Relaxed structures: Fm-3m NdN(100) on P-4m2 Si3Ge(110) [diamond structure (100)]

5 cells of NdN(100) on 2 of Si3Ge(110), with [031] along [1-1-1]; the film is strained by −4.5% and −4.9% in the plane and +2.8% along its normal. The learned potential PET-MAD placed the film on the substrate, for up to three pairs of terminations. DFT then relaxed up to 6 Å on each side of the interface, with the rest of the substrate held and the rest of the film rigid, and the same atoms of each slab alone.

The strained slab of Fm-3m NdN(100) alone (45 N and 45 Nd atoms), relaxed in r2SCAN+rVV10:
90
Lattice="5.4703 5.496 0 -5.4703 5.496 0 0 0 34.56" pbc="T T F"
Nd -0.522 1.05 6.763
Nd 0.572 4.348 6.763
Nd -2.71 5.447 6.763
Nd 1.666 7.645 6.763
Nd -1.616 8.745 6.763
N 1.666 2.149 6.899
N -1.616 3.248 6.899
N 2.76 5.447 6.899
N -0.522 6.546 6.899
N 0.572 9.843 6.899
N -0.522 1.05 9.286
Nd 1.666 2.149 9.343
Nd -1.616 3.248 9.343
N 0.572 4.348 9.286
N -2.71 5.447 9.286
Nd 2.76 5.447 9.343
Nd -0.522 6.546 9.343
N 1.666 7.645 9.286
N -1.616 8.744 9.286
Nd 0.572 9.844 9.343
Nd -0.522 1.05 11.993
N 1.666 2.149 11.993
N -1.616 3.248 11.993
Nd 0.572 4.348 11.993
Nd -2.71 5.447 11.993
N 2.76 5.447 11.993
N -0.522 6.546 11.993
Nd 1.666 7.645 11.993
Nd -1.616 8.744 11.993
N 0.572 9.844 11.993
N -0.522 1.05 14.636
Nd 1.666 2.149 14.636
Nd -1.616 3.248 14.636
N 0.572 4.348 14.636
N -2.71 5.447 14.636
Nd 2.76 5.447 14.636
Nd -0.522 6.546 14.636
N 1.666 7.645 14.636
N -1.616 8.744 14.636
Nd 0.572 9.844 14.636
Nd -0.522 1.05 17.28
N 1.666 2.149 17.28
N -1.616 3.248 17.28
Nd 0.572 4.348 17.28
Nd -2.71 5.447 17.28
N 2.76 5.447 17.28
N -0.522 6.546 17.28
Nd 1.666 7.645 17.28
Nd -1.616 8.744 17.28
N 0.572 9.844 17.28
N -0.522 1.05 19.924
Nd 1.666 2.149 19.924
Nd -1.616 3.248 19.924
N 0.572 4.348 19.924
N -2.71 5.447 19.924
Nd 2.76 5.447 19.924
Nd -0.522 6.546 19.924
N 1.666 7.645 19.924
N -1.616 8.744 19.924
Nd 0.572 9.844 19.924
Nd -0.522 1.05 22.568
N 1.666 2.149 22.568
N -1.616 3.248 22.568
Nd 0.572 4.348 22.568
Nd -2.71 5.447 22.568
N 2.76 5.447 22.568
N -0.522 6.546 22.568
Nd 1.666 7.645 22.568
Nd -1.616 8.744 22.568
N 0.572 9.844 22.568
Nd 1.664 2.148 25.32
Nd -1.618 3.247 25.32
Nd 2.758 5.445 25.32
Nd -0.524 6.545 25.32
Nd 0.57 9.842 25.32
N -0.521 1.054 25.487
N 0.573 4.352 25.487
N -2.709 5.451 25.487
N 1.667 7.649 25.487
N -1.615 8.749 25.487
N 1.667 2.15 27.839
N -1.616 3.249 27.839
N 2.761 5.447 27.839
N -0.522 6.547 27.839
N 0.572 9.844 27.839
Nd -0.522 1.051 28.045
Nd 0.572 4.348 28.045
Nd -2.71 5.448 28.045
Nd 1.666 7.646 28.045
Nd -1.616 8.745 28.045
